Relaxed crystal structures

HfTa2W3N3 (Pmmn), relaxed in r2SCAN:
{"group": "Pmmn", "origin": 2, "cell": {"a": 9.342, "b": 3.111, "c": 7.842}, "sites": [["Hf", "2a", 0.25, 0.25, 0.1623], ["Ta", "4f", 0.5841, 0.25, 0.1671], ["W", "2a", 0.25, 0.25, 0.5957], ["W", "4f", 0.5809, 0.25, 0.5947], ["N", "2a", 0.25, 0.25, 0.8731], ["N", "4f", 0.5771, 0.25, 0.8769]]}
